Relaxed structures from a DFT study of W at the (10-11)[1-210] symmetric tilt grain boundary in hcp Ru

They can include metastable forms and reference structures, such as a clean host or a free molecule. Learned potentials proposed many of the starting structures, and made any amorphous part.

A periodic cell (Ru139W), relaxed in r2SCAN with the first 20 atoms held:
140
Lattice="6.7603 -4.8633 0 6.7603 4.8633 0 0 0 28.8611" pbc="T T T"
Ru 6.084 -2.667 0
Ru 8.788 -2.667 0
Ru 2.028 -0.428 0
Ru 4.732 -0.428 0
Ru 7.436 -0.428 0
Ru 10.14 -0.428 0
Ru 12.844 -0.428 0
Ru 4.732 2.196 0
Ru 7.436 2.196 0
Ru 10.14 2.196 0
Ru 7.436 -4.095 1.885
Ru 3.38 0.768 1.885
Ru 6.084 0.768 1.885
Ru 8.788 0.768 1.885
Ru 11.492 0.768 1.885
Ru 7.436 -4.095 26.977
Ru 3.38 0.768 26.977
Ru 6.084 0.768 26.977
Ru 8.788 0.768 26.977
Ru 11.492 0.768 26.977
Ru 4.73 -1.518 2.276
Ru 7.435 -1.518 2.276
Ru 10.139 -1.518 2.276
Ru 6.083 3.345 2.276
Ru 8.786 3.345 2.276
Ru 6.083 -3.008 3.973
Ru 8.788 -3.008 3.973
Ru 4.731 1.855 3.973
Ru 7.435 1.855 3.973
Ru 10.139 1.855 3.973
Ru 0.674 -0.391 4.295
Ru 3.379 -0.392 4.295
Ru 6.083 -0.392 4.294
Ru 8.787 -0.392 4.295
Ru 11.491 -0.391 4.295
Ru 4.732 -1.88 6.013
Ru 7.434 -1.88 6.013
Ru 10.139 -1.879 6.014
Ru 6.083 2.983 6.013
Ru 8.787 2.984 6.014
Ru 6.082 -4.123 6.359
Ru 2.025 0.742 6.36
Ru 4.729 0.741 6.36
Ru 7.434 0.741 6.36
Ru 10.138 0.742 6.36
Ru 3.377 -0.751 8.064
Ru 6.083 -0.753 8.064
Ru 8.788 -0.751 8.064
Ru 11.491 -0.754 8.063
Ru 7.434 4.109 8.063
Ru 4.728 -2.996 8.41
Ru 7.435 -2.996 8.41
Ru 3.378 1.869 8.406
Ru 6.082 1.869 8.409
Ru 8.785 1.869 8.406
Ru 2.031 0.379 10.124
Ru 4.731 0.382 10.121
Ru 7.432 0.382 10.121
Ru 10.132 0.379 10.124
Ru 12.842 0.376 10.132
Ru 3.38 -1.87 10.45
Ru 6.081 -1.869 10.453
Ru 8.782 -1.871 10.451
Ru 4.727 2.995 10.452
Ru 7.435 2.995 10.452
Ru 4.734 -3.363 12.148
Ru 7.43 -3.362 12.149
Ru 3.376 1.51 12.155
Ru 6.082 1.493 12.15
Ru 8.788 1.509 12.155
Ru 2.025 -0.781 12.537
Ru 4.718 -0.778 12.531
Ru 7.443 -0.777 12.531
Ru 10.136 -0.781 12.537
Ru 6.08 4.083 12.542
Ru 3.371 -2.207 14.431
W 6.082 -2.212 14.431
Ru 8.791 -2.207 14.431
Ru 0.674 0.401 14.43
Ru 3.379 0.407 14.43
Ru 6.081 0.42 14.431
Ru 8.782 0.408 14.43
Ru 11.488 0.402 14.431
Ru 4.74 2.645 14.431
Ru 7.422 2.645 14.431
Ru 2.024 -0.781 16.324
Ru 4.717 -0.778 16.33
Ru 7.442 -0.778 16.33
Ru 10.135 -0.781 16.324
Ru 6.08 4.083 16.319
Ru 4.734 -3.362 16.713
Ru 7.429 -3.362 16.712
Ru 3.375 1.51 16.706
Ru 6.081 1.493 16.711
Ru 8.788 1.51 16.706
Ru 3.38 -1.871 18.411
Ru 6.081 -1.869 18.408
Ru 8.782 -1.871 18.411
Ru 4.727 2.995 18.409
Ru 7.435 2.995 18.409
Ru 2.031 0.378 18.737
Ru 4.73 0.381 18.74
Ru 7.432 0.381 18.74
Ru 10.131 0.378 18.737
Ru 12.841 0.375 18.728
Ru 4.728 -2.997 20.451
Ru 7.434 -2.997 20.451
Ru 3.377 1.868 20.455
Ru 6.081 1.867 20.452
Ru 8.785 1.868 20.455
Ru 3.376 -0.752 20.797
Ru 6.082 -0.754 20.797
Ru 8.788 -0.752 20.797
Ru 11.49 -0.755 20.799
Ru 7.434 4.108 20.799
Ru 6.082 -4.123 22.502
Ru 2.026 0.743 22.501
Ru 4.729 0.741 22.501
Ru 7.435 0.741 22.501
Ru 10.138 0.742 22.501
Ru 4.732 -1.879 22.849
Ru 7.434 -1.879 22.849
Ru 10.139 -1.879 22.848
Ru 6.083 2.984 22.849
Ru 8.787 2.985 22.848
Ru 0.675 -0.391 24.567
Ru 3.379 -0.391 24.567
Ru 6.083 -0.391 24.568
Ru 8.787 -0.391 24.567
Ru 11.491 -0.391 24.567
Ru 6.083 -3.008 24.888
Ru 8.788 -3.009 24.889
Ru 4.731 1.854 24.889
Ru 7.435 1.854 24.889
Ru 10.139 1.855 24.889
Ru 4.73 -1.519 26.585
Ru 7.435 -1.519 26.585
Ru 10.139 -1.519 26.586
Ru 6.083 3.344 26.586
Ru 8.786 3.344 26.586

A periodic cell (Ru139W), relaxed in r2SCAN with the first 20 atoms held:
140
Lattice="6.7603 -4.8633 0 6.7603 4.8633 0 0 0 28.8611" pbc="T T T"
Ru 6.084 -2.667 0
Ru 8.788 -2.667 0
Ru 2.028 -0.428 0
Ru 4.732 -0.428 0
Ru 7.436 -0.428 0
Ru 10.14 -0.428 0
Ru 12.844 -0.428 0
Ru 4.732 2.196 0
Ru 7.436 2.196 0
Ru 10.14 2.196 0
Ru 7.436 -4.095 1.885
Ru 3.38 0.768 1.885
Ru 6.084 0.768 1.885
Ru 8.788 0.768 1.885
Ru 11.492 0.768 1.885
Ru 7.436 -4.095 26.977
Ru 3.38 0.768 26.977
Ru 6.084 0.768 26.977
Ru 8.788 0.768 26.977
Ru 11.492 0.768 26.977
Ru 4.731 -1.518 2.277
Ru 7.435 -1.518 2.276
Ru 10.139 -1.518 2.277
Ru 6.082 3.346 2.276
Ru 8.787 3.346 2.276
Ru 6.085 -3.009 3.971
Ru 8.786 -3.009 3.971
Ru 4.731 1.855 3.974
Ru 7.435 1.855 3.973
Ru 10.14 1.855 3.974
Ru 0.675 -0.392 4.294
Ru 3.378 -0.389 4.294
Ru 6.082 -0.392 4.296
Ru 8.788 -0.392 4.296
Ru 11.492 -0.389 4.294
Ru 4.728 -1.878 6.015
Ru 7.435 -1.879 6.016
Ru 10.141 -1.878 6.015
Ru 6.083 2.982 6.011
Ru 8.786 2.982 6.012
Ru 6.081 -4.122 6.361
Ru 2.027 0.742 6.361
Ru 4.73 0.742 6.358
Ru 7.434 0.742 6.361
Ru 10.138 0.742 6.358
Ru 3.384 -0.754 8.062
Ru 11.485 -0.754 8.062
Ru 6.086 -0.75 8.055
Ru 8.783 -0.75 8.055
Ru 7.435 4.109 8.069
Ru 4.733 -2.995 8.406
Ru 7.433 -2.996 8.415
Ru 3.374 1.868 8.406
Ru 6.08 1.868 8.41
Ru 8.787 1.868 8.41
Ru 2.022 0.368 10.119
Ru 4.725 0.386 10.132
Ru 7.434 0.37 10.134
Ru 10.143 0.386 10.132
Ru 12.845 0.367 10.119
Ru 6.072 -1.864 10.449
Ru 8.794 -1.863 10.449
Ru 3.375 -1.869 10.456
Ru 4.731 2.994 10.456
Ru 7.433 2.994 10.452
Ru 6.088 1.5 12.148
Ru 8.78 1.5 12.148
Ru 4.724 -3.356 12.168
W 7.434 -3.347 12.178
Ru 3.384 1.508 12.168
Ru 2.04 -0.794 12.546
Ru 4.73 -0.777 12.544
Ru 7.433 -0.767 12.55
Ru 10.135 -0.777 12.544
Ru 6.065 4.069 12.546
Ru 3.386 -2.218 14.448
Ru 6.073 -2.211 14.442
Ru 8.794 -2.211 14.442
Ru 0.673 0.406 14.445
Ru 3.371 0.403 14.436
Ru 6.08 0.415 14.436
Ru 8.786 0.415 14.436
Ru 11.495 0.403 14.436
Ru 4.72 2.646 14.448
Ru 7.433 2.663 14.411
Ru 2.027 -0.784 16.336
Ru 4.727 -0.776 16.326
Ru 7.432 -0.777 16.321
Ru 10.138 -0.776 16.326
Ru 6.077 4.079 16.336
Ru 4.729 -3.359 16.71
Ru 7.434 -3.354 16.712
Ru 3.377 1.504 16.71
Ru 6.082 1.504 16.715
Ru 8.785 1.504 16.715
Ru 3.376 -1.867 18.41
Ru 6.08 -1.867 18.412
Ru 8.786 -1.867 18.412
Ru 4.73 2.997 18.41
Ru 7.433 2.994 18.414
Ru 2.024 0.378 18.736
Ru 4.73 0.38 18.735
Ru 7.433 0.377 18.735
Ru 10.137 0.38 18.735
Ru 12.843 0.378 18.736
Ru 4.73 -2.998 20.453
Ru 7.433 -2.996 20.453
Ru 3.376 1.865 20.453
Ru 6.081 1.866 20.454
Ru 8.786 1.866 20.454
Ru 3.378 -0.754 20.799
Ru 6.082 -0.754 20.799
Ru 8.787 -0.754 20.799
Ru 11.49 -0.754 20.799
Ru 7.434 4.109 20.8
Ru 6.082 -4.122 22.502
Ru 2.026 0.742 22.502
Ru 4.73 0.742 22.502
Ru 7.434 0.741 22.502
Ru 10.138 0.742 22.502
Ru 4.731 -1.879 22.849
Ru 7.435 -1.879 22.849
Ru 10.139 -1.879 22.849
Ru 6.083 2.985 22.849
Ru 8.787 2.984 22.849
Ru 0.675 -0.391 24.567
Ru 3.379 -0.391 24.567
Ru 6.083 -0.391 24.567
Ru 8.787 -0.391 24.567
Ru 11.491 -0.391 24.567
Ru 6.083 -3.009 24.889
Ru 8.787 -3.009 24.888
Ru 4.731 1.855 24.889
Ru 7.435 1.855 24.889
Ru 10.139 1.855 24.889
Ru 4.731 -1.519 26.586
Ru 7.435 -1.519 26.585
Ru 10.139 -1.519 26.586
Ru 6.083 3.344 26.586
Ru 8.787 3.345 26.586

A periodic cell (Ru139W), relaxed in r2SCAN with the first 20 atoms held:
140
Lattice="6.7603 -4.8633 0 6.7603 4.8633 0 0 0 28.8611" pbc="T T T"
Ru 6.084 -2.667 0
Ru 8.788 -2.667 0
Ru 2.028 -0.428 0
Ru 4.732 -0.428 0
Ru 7.436 -0.428 0
Ru 10.14 -0.428 0
Ru 12.844 -0.428 0
Ru 4.732 2.196 0
Ru 7.436 2.196 0
Ru 10.14 2.196 0
Ru 7.436 -4.095 1.885
Ru 3.38 0.768 1.885
Ru 6.084 0.768 1.885
Ru 8.788 0.768 1.885
Ru 11.492 0.768 1.885
Ru 7.436 -4.095 26.977
Ru 3.38 0.768 26.977
Ru 6.084 0.768 26.977
Ru 8.788 0.768 26.977
Ru 11.492 0.768 26.977
Ru 4.73 -1.518 2.276
Ru 7.435 -1.517 2.277
Ru 10.139 -1.518 2.276
Ru 6.083 3.346 2.276
Ru 8.786 3.345 2.276
Ru 6.083 -3.007 3.972
Ru 8.787 -3.007 3.972
Ru 4.732 1.855 3.974
Ru 7.435 1.854 3.974
Ru 10.139 1.856 3.974
Ru 0.675 -0.391 4.294
Ru 3.378 -0.391 4.295
Ru 6.084 -0.392 4.294
Ru 8.786 -0.392 4.294
Ru 11.491 -0.391 4.295
Ru 4.731 -1.88 6.012
Ru 7.435 -1.878 6.016
Ru 10.138 -1.88 6.012
Ru 6.083 2.984 6.012
Ru 8.787 2.984 6.012
Ru 6.082 -4.124 6.359
Ru 2.026 0.74 6.359
Ru 4.727 0.742 6.361
Ru 7.434 0.742 6.36
Ru 10.14 0.742 6.361
Ru 3.379 -0.756 8.062
Ru 6.082 -0.753 8.063
Ru 8.787 -0.753 8.064
Ru 11.491 -0.756 8.062
Ru 7.434 4.108 8.067
Ru 4.727 -3 8.404
Ru 7.433 -3.001 8.411
Ru 3.38 1.863 8.404
Ru 6.078 1.873 8.406
Ru 8.789 1.873 8.406
Ru 2.024 0.375 10.13
Ru 4.732 0.382 10.132
Ru 7.434 0.381 10.125
Ru 10.135 0.382 10.132
Ru 12.844 0.375 10.13
Ru 3.382 -1.866 10.445
Ru 4.723 2.998 10.445
Ru 6.07 -1.87 10.451
Ru 8.796 -1.87 10.451
Ru 7.433 2.984 10.46
Ru 4.729 -3.361 12.152
Ru 7.434 -3.369 12.158
Ru 3.378 1.503 12.153
Ru 6.07 1.51 12.157
Ru 8.798 1.51 12.157
Ru 4.716 -0.787 12.535
W 7.432 -0.797 12.532
Ru 10.148 -0.787 12.536
Ru 2.016 -0.78 12.55
Ru 6.088 4.083 12.55
Ru 3.376 -2.208 14.43
Ru 6.085 -2.217 14.447
Ru 8.782 -2.217 14.447
Ru 0.672 0.406 14.437
Ru 3.379 0.412 14.431
Ru 6.08 0.418 14.444
Ru 8.785 0.418 14.444
Ru 11.487 0.413 14.431
Ru 7.433 2.65 14.442
Ru 4.729 2.655 14.429
Ru 2.024 -0.78 16.324
Ru 4.727 -0.78 16.325
Ru 7.431 -0.783 16.318
Ru 10.136 -0.78 16.325
Ru 6.078 4.084 16.324
Ru 4.725 -3.359 16.715
Ru 7.433 -3.36 16.708
Ru 3.381 1.504 16.715
Ru 6.083 1.508 16.722
Ru 8.783 1.507 16.722
Ru 3.378 -1.868 18.414
Ru 6.08 -1.869 18.411
Ru 8.786 -1.869 18.411
Ru 4.727 2.995 18.414
Ru 7.433 2.993 18.41
Ru 2.025 0.376 18.735
Ru 4.727 0.378 18.733
Ru 7.433 0.376 18.733
Ru 10.138 0.378 18.733
Ru 12.841 0.376 18.735
Ru 4.729 -2.998 20.453
Ru 7.433 -2.999 20.453
Ru 3.376 1.866 20.453
Ru 6.08 1.865 20.453
Ru 8.785 1.865 20.453
Ru 3.378 -0.755 20.799
Ru 6.083 -0.755 20.8
Ru 8.785 -0.755 20.8
Ru 11.49 -0.755 20.799
Ru 7.434 4.108 20.798
Ru 6.082 -4.122 22.501
Ru 2.026 0.741 22.501
Ru 4.73 0.74 22.501
Ru 7.434 0.741 22.502
Ru 10.138 0.741 22.502
Ru 4.73 -1.88 22.849
Ru 7.435 -1.879 22.848
Ru 10.139 -1.88 22.849
Ru 6.083 2.984 22.849
Ru 8.787 2.984 22.849
Ru 0.675 -0.392 24.568
Ru 3.379 -0.391 24.567
Ru 6.083 -0.392 24.567
Ru 8.787 -0.392 24.567
Ru 11.491 -0.392 24.567
Ru 6.083 -3.009 24.889
Ru 8.787 -3.009 24.889
Ru 4.731 1.854 24.888
Ru 7.435 1.855 24.889
Ru 10.139 1.854 24.889
Ru 4.731 -1.519 26.586
Ru 7.435 -1.519 26.585
Ru 10.139 -1.519 26.586
Ru 6.083 3.344 26.585
Ru 8.787 3.344 26.585

A periodic cell (Ru139W), relaxed in r2SCAN with the first 20 atoms held:
140
Lattice="6.7603 -4.8633 0 6.7603 4.8633 0 0 0 28.8611" pbc="T T T"
Ru 6.084 -2.667 0
Ru 8.788 -2.667 0
Ru 2.028 -0.428 0
Ru 4.732 -0.428 0
Ru 7.436 -0.428 0
Ru 10.14 -0.428 0
Ru 12.844 -0.428 0
Ru 4.732 2.196 0
Ru 7.436 2.196 0
Ru 10.14 2.196 0
Ru 7.436 -4.095 1.885
Ru 3.38 0.768 1.885
Ru 6.084 0.768 1.885
Ru 8.788 0.768 1.885
Ru 11.492 0.768 1.885
Ru 7.436 -4.095 26.977
Ru 3.38 0.768 26.977
Ru 6.084 0.768 26.977
Ru 8.788 0.768 26.977
Ru 11.492 0.768 26.977
Ru 4.73 -1.518 2.276
Ru 7.434 -1.518 2.276
Ru 10.139 -1.518 2.276
Ru 6.082 3.345 2.275
Ru 8.786 3.344 2.275
Ru 6.083 -3.009 3.972
Ru 8.788 -3.009 3.972
Ru 4.731 1.855 3.973
Ru 7.435 1.855 3.972
Ru 10.139 1.855 3.973
Ru 0.675 -0.391 4.295
Ru 3.379 -0.391 4.295
Ru 6.083 -0.392 4.294
Ru 8.787 -0.392 4.294
Ru 11.491 -0.391 4.294
Ru 4.731 -1.88 6.014
Ru 7.435 -1.882 6.014
Ru 10.139 -1.88 6.015
Ru 6.083 2.984 6.012
Ru 8.786 2.983 6.013
Ru 6.083 -4.123 6.358
Ru 2.024 0.74 6.358
Ru 4.73 0.741 6.36
Ru 7.434 0.741 6.358
Ru 10.138 0.741 6.36
Ru 3.377 -0.753 8.061
Ru 6.082 -0.753 8.059
Ru 8.787 -0.753 8.059
Ru 11.492 -0.753 8.061
Ru 7.434 4.11 8.066
Ru 4.727 -2.995 8.409
Ru 7.433 -2.993 8.409
Ru 3.38 1.868 8.409
Ru 6.081 1.865 8.406
Ru 8.786 1.865 8.406
Ru 2.026 0.379 10.127
Ru 4.73 0.377 10.124
Ru 7.433 0.378 10.129
Ru 10.137 0.377 10.124
Ru 12.841 0.379 10.128
Ru 3.378 -1.875 10.447
Ru 6.076 -1.86 10.446
Ru 8.79 -1.86 10.446
Ru 4.728 2.989 10.448
Ru 7.433 2.992 10.457
Ru 4.73 -3.363 12.15
Ru 7.434 -3.36 12.147
Ru 3.377 1.5 12.15
Ru 6.081 1.5 12.154
Ru 8.786 1.5 12.154
Ru 2.046 -0.791 12.529
Ru 4.729 -0.783 12.535
Ru 7.433 -0.786 12.543
Ru 10.135 -0.783 12.535
Ru 6.059 4.072 12.53
Ru 3.372 -2.203 14.431
Ru 6.074 -2.209 14.431
Ru 8.791 -2.209 14.431
W 0.673 0.422 14.43
Ru 3.392 0.411 14.43
Ru 6.087 0.411 14.43
Ru 8.778 0.411 14.43
Ru 11.473 0.411 14.43
Ru 7.433 2.636 14.431
Ru 4.734 2.66 14.431
Ru 2.045 -0.791 16.332
Ru 4.728 -0.783 16.327
Ru 7.432 -0.786 16.318
Ru 10.134 -0.783 16.326
Ru 6.058 4.072 16.332
Ru 4.729 -3.363 16.711
Ru 7.433 -3.359 16.714
Ru 3.377 1.501 16.711
Ru 6.081 1.501 16.707
Ru 8.785 1.501 16.707
Ru 3.378 -1.874 18.413
Ru 6.076 -1.86 18.416
Ru 8.79 -1.86 18.416
Ru 4.727 2.989 18.414
Ru 7.433 2.992 18.404
Ru 2.025 0.379 18.733
Ru 4.73 0.376 18.737
Ru 7.433 0.377 18.732
Ru 10.136 0.376 18.737
Ru 12.841 0.379 18.733
Ru 4.727 -2.996 20.452
Ru 7.433 -2.994 20.452
Ru 3.379 1.867 20.452
Ru 6.08 1.864 20.454
Ru 8.785 1.863 20.455
Ru 3.376 -0.754 20.801
Ru 6.082 -0.754 20.802
Ru 8.786 -0.754 20.802
Ru 11.491 -0.754 20.8
Ru 7.434 4.109 20.796
Ru 6.083 -4.122 22.503
Ru 2.025 0.741 22.503
Ru 4.73 0.741 22.501
Ru 7.434 0.742 22.503
Ru 10.138 0.741 22.501
Ru 4.731 -1.879 22.847
Ru 7.435 -1.881 22.848
Ru 10.139 -1.879 22.847
Ru 6.083 2.984 22.849
Ru 8.786 2.984 22.849
Ru 0.675 -0.39 24.567
Ru 3.379 -0.391 24.567
Ru 6.083 -0.392 24.568
Ru 8.787 -0.392 24.568
Ru 11.491 -0.391 24.568
Ru 6.082 -3.009 24.89
Ru 8.788 -3.009 24.89
Ru 4.731 1.854 24.889
Ru 7.435 1.855 24.889
Ru 10.139 1.854 24.889
Ru 4.73 -1.519 26.586
Ru 7.435 -1.519 26.585
Ru 10.139 -1.519 26.586
Ru 6.083 3.344 26.586
Ru 8.787 3.343 26.586

A slab (Ru139W), relaxed in r2SCAN with the first 20 atoms held:
140
Lattice="6.7603 -4.8633 0 6.7603 4.8633 0 0 0 39.89" pbc="T T F"
Ru 7.432 -4.081 17.035
Ru 3.376 0.782 17.035
Ru 6.08 0.782 17.035
Ru 8.784 0.782 17.035
Ru 11.488 0.782 17.035
Ru 6.08 -2.662 18.92
Ru 8.784 -2.662 18.92
Ru 2.024 -0.418 18.92
Ru 4.728 -0.418 18.92
Ru 7.432 -0.418 18.92
Ru 10.136 -0.418 18.92
Ru 12.84 -0.418 18.92
Ru 4.728 2.201 18.92
Ru 7.432 2.201 18.92
Ru 10.136 2.201 18.92
Ru 7.432 -4.086 20.806
Ru 3.376 0.777 20.806
Ru 6.08 0.777 20.806
Ru 8.784 0.777 20.806
Ru 11.488 0.777 20.806
Ru 2.023 -0.717 6.505
Ru 4.727 -0.717 6.505
Ru 7.432 -0.717 6.505
Ru 10.136 -0.717 6.505
Ru 6.079 4.146 6.505
Ru 4.726 -3.374 6.785
Ru 7.431 -3.374 6.785
Ru 3.374 1.489 6.785
Ru 6.078 1.489 6.785
Ru 8.783 1.489 6.785
Ru 3.374 -1.839 8.441
Ru 6.078 -1.839 8.441
Ru 8.782 -1.839 8.441
Ru 4.726 3.024 8.441
Ru 7.43 3.024 8.441
Ru 2.021 0.398 8.766
Ru 4.725 0.398 8.766
Ru 7.429 0.398 8.766
Ru 10.134 0.398 8.766
Ru 12.838 0.398 8.766
Ru 4.726 -2.984 10.516
Ru 7.431 -2.984 10.516
Ru 3.374 1.879 10.516
Ru 6.078 1.879 10.516
Ru 8.783 1.879 10.516
Ru 3.375 -0.74 10.855
Ru 6.079 -0.74 10.855
Ru 8.783 -0.74 10.855
Ru 11.488 -0.74 10.855
Ru 7.431 4.123 10.855
Ru 6.079 -4.108 12.554
Ru 2.023 0.755 12.554
Ru 4.727 0.755 12.554
Ru 7.431 0.755 12.554
Ru 10.135 0.755 12.554
Ru 4.727 -1.864 12.904
Ru 7.431 -1.864 12.904
Ru 10.135 -1.864 12.904
Ru 6.079 2.999 12.904
Ru 8.783 2.999 12.904
Ru 0.671 -0.38 14.626
Ru 3.375 -0.38 14.626
Ru 6.079 -0.38 14.626
Ru 8.783 -0.38 14.626
Ru 11.488 -0.38 14.626
Ru 6.08 -2.996 14.942
Ru 8.784 -2.996 14.942
Ru 4.728 1.867 14.942
Ru 7.432 1.867 14.942
Ru 10.136 1.867 14.942
Ru 4.727 -1.507 16.642
Ru 7.431 -1.507 16.642
Ru 10.135 -1.507 16.642
Ru 6.079 3.356 16.642
Ru 8.784 3.356 16.642
Ru 4.728 -1.509 21.198
Ru 7.432 -1.509 21.198
Ru 10.136 -1.509 21.198
Ru 6.08 3.355 21.198
Ru 8.784 3.355 21.198
Ru 6.081 -3 22.895
Ru 8.783 -3 22.895
Ru 4.728 1.864 22.897
Ru 7.432 1.864 22.896
Ru 10.136 1.864 22.897
Ru 0.672 -0.383 23.218
Ru 3.375 -0.381 23.217
Ru 6.079 -0.383 23.218
Ru 8.785 -0.383 23.218
Ru 11.488 -0.381 23.217
Ru 4.726 -1.868 24.94
Ru 7.432 -1.869 24.94
Ru 10.138 -1.868 24.94
Ru 6.08 2.993 24.938
Ru 8.784 2.993 24.938
Ru 6.079 -4.112 25.283
Ru 2.024 0.752 25.283
Ru 4.728 0.752 25.28
Ru 7.431 0.751 25.283
Ru 10.136 0.752 25.28
Ru 3.381 -0.741 26.989
Ru 6.083 -0.737 26.982
Ru 8.781 -0.737 26.982
Ru 11.483 -0.741 26.989
Ru 7.432 4.119 26.995
Ru 4.732 -2.988 27.334
Ru 7.432 -2.986 27.339
Ru 3.372 1.875 27.334
Ru 6.079 1.876 27.337
Ru 8.784 1.876 27.337
Ru 2.022 0.376 29.032
Ru 4.726 0.386 29.044
Ru 7.432 0.369 29.045
Ru 10.139 0.386 29.044
Ru 12.842 0.376 29.032
Ru 3.375 -1.865 29.384
Ru 6.07 -1.857 29.379
Ru 8.793 -1.856 29.379
Ru 4.728 2.998 29.384
Ru 7.431 3.001 29.378
Ru 4.718 -3.349 31.149
Ru 3.384 1.514 31.149
Ru 6.089 1.512 31.128
Ru 8.773 1.512 31.128
W 7.431 -3.352 31.165
Ru 2.032 -0.724 31.45
Ru 6.071 4.139 31.449
Ru 4.733 -0.732 31.461
Ru 7.432 -0.71 31.464
Ru 10.13 -0.732 31.461
Ru 3.374 -2.267 33.123
Ru 6.057 -2.257 33.142
Ru 8.806 -2.257 33.141
Ru 4.729 2.596 33.123
Ru 7.432 2.626 33.104
Ru 0.673 0.388 33.425
Ru 3.381 0.391 33.399
Ru 6.09 0.405 33.394
Ru 8.775 0.405 33.394
Ru 11.484 0.391 33.399

A slab (Ru139W), relaxed in r2SCAN with the first 20 atoms held:
140
Lattice="6.7603 -4.8633 0 6.7603 4.8633 0 0 0 39.89" pbc="T T F"
Ru 7.432 -4.081 17.035
Ru 3.376 0.782 17.035
Ru 6.08 0.782 17.035
Ru 8.784 0.782 17.035
Ru 11.488 0.782 17.035
Ru 6.08 -2.662 18.92
Ru 8.784 -2.662 18.92
Ru 2.024 -0.418 18.92
Ru 4.728 -0.418 18.92
Ru 7.432 -0.418 18.92
Ru 10.136 -0.418 18.92
Ru 12.84 -0.418 18.92
Ru 4.728 2.201 18.92
Ru 7.432 2.201 18.92
Ru 10.136 2.201 18.92
Ru 7.432 -4.086 20.806
Ru 3.376 0.777 20.806
Ru 6.08 0.777 20.806
Ru 8.784 0.777 20.806
Ru 11.488 0.777 20.806
Ru 2.025 -0.716 6.503
Ru 4.729 -0.716 6.503
Ru 7.433 -0.716 6.503
Ru 10.137 -0.716 6.503
Ru 6.081 4.147 6.503
Ru 4.728 -3.373 6.783
Ru 7.432 -3.373 6.783
Ru 3.376 1.49 6.783
Ru 6.08 1.49 6.783
Ru 8.784 1.49 6.783
Ru 3.376 -1.838 8.44
Ru 6.08 -1.838 8.44
Ru 8.784 -1.838 8.44
Ru 4.728 3.025 8.44
Ru 7.432 3.025 8.44
Ru 2.023 0.399 8.764
Ru 4.727 0.399 8.764
Ru 7.431 0.399 8.764
Ru 10.135 0.399 8.764
Ru 12.839 0.399 8.764
Ru 4.728 -2.983 10.515
Ru 7.432 -2.983 10.515
Ru 3.376 1.88 10.515
Ru 6.08 1.88 10.515
Ru 8.784 1.88 10.515
Ru 3.377 -0.739 10.854
Ru 6.081 -0.739 10.854
Ru 8.785 -0.739 10.854
Ru 11.489 -0.739 10.854
Ru 7.433 4.124 10.854
Ru 6.081 -4.107 12.553
Ru 2.025 0.756 12.553
Ru 4.729 0.756 12.553
Ru 7.433 0.756 12.553
Ru 10.137 0.756 12.553
Ru 4.728 -1.863 12.904
Ru 7.432 -1.863 12.903
Ru 10.136 -1.863 12.903
Ru 6.08 3 12.903
Ru 8.784 3 12.903
Ru 0.672 -0.379 14.626
Ru 3.376 -0.379 14.626
Ru 6.08 -0.379 14.626
Ru 8.784 -0.379 14.626
Ru 11.488 -0.379 14.626
Ru 6.08 -2.996 14.942
Ru 8.785 -2.996 14.942
Ru 4.728 1.868 14.942
Ru 7.432 1.868 14.942
Ru 10.137 1.868 14.942
Ru 4.728 -1.507 16.642
Ru 7.432 -1.507 16.642
Ru 10.136 -1.507 16.642
Ru 6.08 3.356 16.642
Ru 8.784 3.356 16.642
Ru 4.728 -1.509 21.198
Ru 7.432 -1.508 21.199
Ru 10.136 -1.509 21.198
Ru 6.08 3.354 21.198
Ru 8.784 3.354 21.198
Ru 6.081 -2.998 22.896
Ru 8.785 -2.998 22.896
Ru 4.729 1.865 22.898
Ru 7.433 1.863 22.898
Ru 10.137 1.865 22.898
Ru 0.672 -0.381 23.217
Ru 3.376 -0.381 23.218
Ru 6.082 -0.382 23.218
Ru 8.784 -0.382 23.218
Ru 11.49 -0.381 23.218
Ru 4.729 -1.868 24.939
Ru 7.433 -1.868 24.943
Ru 10.137 -1.868 24.939
Ru 6.081 2.996 24.937
Ru 8.785 2.996 24.937
Ru 6.08 -4.113 25.282
Ru 2.025 0.75 25.282
Ru 4.727 0.754 25.285
Ru 7.433 0.754 25.283
Ru 10.139 0.754 25.285
Ru 3.377 -0.741 26.99
Ru 6.083 -0.738 26.993
Ru 8.784 -0.738 26.992
Ru 11.49 -0.741 26.99
Ru 7.434 4.122 26.996
Ru 4.727 -2.99 27.333
Ru 7.433 -2.991 27.341
Ru 3.379 1.874 27.333
Ru 6.078 1.883 27.333
Ru 8.789 1.884 27.333
Ru 2.025 0.382 29.045
Ru 4.734 0.383 29.041
Ru 7.434 0.38 29.044
Ru 10.134 0.383 29.041
Ru 12.843 0.382 29.045
Ru 3.38 -1.859 29.376
Ru 6.069 -1.864 29.382
Ru 8.797 -1.864 29.382
Ru 4.726 3.005 29.376
Ru 7.433 2.995 29.387
Ru 7.433 -3.357 31.14
Ru 4.729 -3.339 31.135
Ru 3.375 1.524 31.136
Ru 6.075 1.527 31.137
Ru 8.79 1.527 31.137
Ru 4.716 -0.718 31.449
Ru 10.15 -0.719 31.448
Ru 2.015 -0.714 31.46
W 7.433 -0.725 31.476
Ru 6.09 4.15 31.46
Ru 6.071 -2.255 33.132
Ru 8.794 -2.255 33.131
Ru 3.375 -2.234 33.111
Ru 4.732 2.628 33.111
Ru 7.434 2.594 33.12
Ru 0.673 0.401 33.398
Ru 3.379 0.397 33.395
Ru 6.088 0.405 33.419
Ru 8.782 0.404 33.419
Ru 11.489 0.397 33.395
